Relaxed structures from a DFT study of one Cr atom on free-standing pristine graphene

They can include metastable forms and reference structures, such as a clean host or a free molecule. Learned potentials proposed many of the starting structures, and made any amorphous part.

A slab (C72Cr, net moment 4 μB), relaxed in r2SCAN+rVV10:
73
Lattice="14.7285 0 0 -7.3642 12.7552 0 0 0 14" pbc="T T F"
C 1.232 0.693 5.826
C 3.683 0.698 5.81
C 6.136 0.698 5.809
C 8.59 0.698 5.815
C 11.043 0.698 5.821
C 13.494 0.693 5.831
C 2.458 1.406 5.817
C 4.91 1.408 5.808
C 7.363 1.407 5.812
C 9.816 1.408 5.819
C 12.268 1.406 5.827
C 2.458 2.825 5.818
C 4.91 2.824 5.808
C 7.363 2.824 5.813
C 9.816 2.824 5.82
C 12.268 2.825 5.831
C -1.235 3.539 5.839
C 1.232 3.539 5.831
C 3.683 3.534 5.812
C 6.136 3.534 5.811
C 8.589 3.534 5.817
C 11.043 3.534 5.826
C -1.23 4.954 5.832
C 1.228 4.954 5.826
C 3.682 4.951 5.814
C 6.136 4.95 5.812
C 8.59 4.95 5.819
C 11.044 4.951 5.827
C -2.458 5.661 5.828
C -0.001 5.662 5.831
C 2.455 5.661 5.818
C 4.909 5.66 5.813
C 7.363 5.659 5.816
C 9.817 5.66 5.822
C -2.457 7.077 5.825
C -0.001 7.077 5.826
C 2.454 7.077 5.818
C 4.908 7.076 5.814
C 7.363 7.076 5.816
C 9.818 7.076 5.821
C -3.684 7.785 5.821
C -1.229 7.786 5.824
C 1.226 7.786 5.821
C 3.681 7.785 5.815
C 6.136 7.785 5.815
C 8.59 7.785 5.818
C -3.683 9.202 5.817
C -1.229 9.202 5.819
C 1.226 9.202 5.819
C 3.68 9.202 5.816
C 6.135 9.201 5.816
C 8.59 9.201 5.816
C -4.91 9.91 5.815
C -2.456 9.911 5.816
C -0.001 9.911 5.818
C 2.453 9.911 5.817
C 4.908 9.91 5.816
C 7.363 9.91 5.817
C -4.909 11.326 5.813
C -2.456 11.327 5.812
C -0.001 11.328 5.814
C 2.453 11.328 5.817
C 4.906 11.326 5.818
C 7.363 11.326 5.821
C -6.137 12.034 5.818
C -3.683 12.036 5.811
C -1.228 12.037 5.811
C 1.225 12.037 5.815
C 3.68 12.036 5.819
C 6.134 12.034 5.822
C -0.001 1.402 5.855
C -0.001 2.83 5.86
Cr 0.01 2.137 8.192

A slab (C72Cr, net moment 4 μB), relaxed in r2SCAN+rVV10:
73
Lattice="14.7285 0 0 -7.3642 12.7552 0 0 0 14" pbc="T T F"
C 3.685 0.708 5.835
C 6.137 0.708 5.815
C 8.59 0.708 5.803
C 11.043 0.708 5.807
C 13.493 0.706 5.833
C 2.461 1.419 5.844
C 4.911 1.418 5.824
C 7.363 1.417 5.807
C 9.817 1.417 5.801
C 12.269 1.417 5.815
C -0.003 2.842 5.832
C 2.457 2.837 5.833
C 4.91 2.835 5.82
C 7.364 2.834 5.804
C 9.817 2.835 5.798
C 12.271 2.835 5.812
C -1.23 3.546 5.815
C 1.228 3.547 5.827
C 3.683 3.545 5.824
C 6.136 3.543 5.811
C 8.591 3.543 5.798
C 11.045 3.543 5.801
C -1.229 4.963 5.805
C 1.227 4.962 5.816
C 3.682 4.962 5.817
C 6.136 4.961 5.809
C 8.591 4.96 5.798
C 11.045 4.961 5.797
C -2.457 5.67 5.798
C -0.001 5.67 5.808
C 2.455 5.67 5.814
C 4.909 5.669 5.812
C 7.363 5.669 5.804
C 9.818 5.669 5.797
C -2.456 7.086 5.8
C -0.001 7.087 5.804
C 2.454 7.087 5.81
C 4.909 7.086 5.811
C 7.363 7.086 5.807
C 9.818 7.086 5.801
C -3.683 7.795 5.803
C -1.229 7.795 5.802
C 1.227 7.795 5.806
C 3.681 7.795 5.81
C 6.136 7.794 5.811
C 8.591 7.794 5.808
C -3.682 9.211 5.812
C -1.228 9.212 5.807
C 1.227 9.212 5.805
C 3.681 9.211 5.81
C 6.135 9.211 5.815
C 8.591 9.211 5.817
C -4.91 9.918 5.821
C -2.455 9.92 5.814
C -0.001 9.921 5.806
C 2.453 9.92 5.807
C 4.908 9.919 5.814
C 7.363 9.919 5.821
C -4.908 11.335 5.833
C -2.455 11.337 5.822
C -0.001 11.338 5.808
C 2.453 11.338 5.806
C 4.907 11.336 5.816
C 7.362 11.334 5.831
C -6.136 12.039 5.843
C -3.681 12.045 5.834
C -1.228 12.046 5.815
C 1.226 12.047 5.805
C 3.68 12.046 5.809
C 6.133 12.043 5.827
C 1.231 0.706 5.871
C -0.006 1.42 5.865
Cr 0.592 1.074 8.203
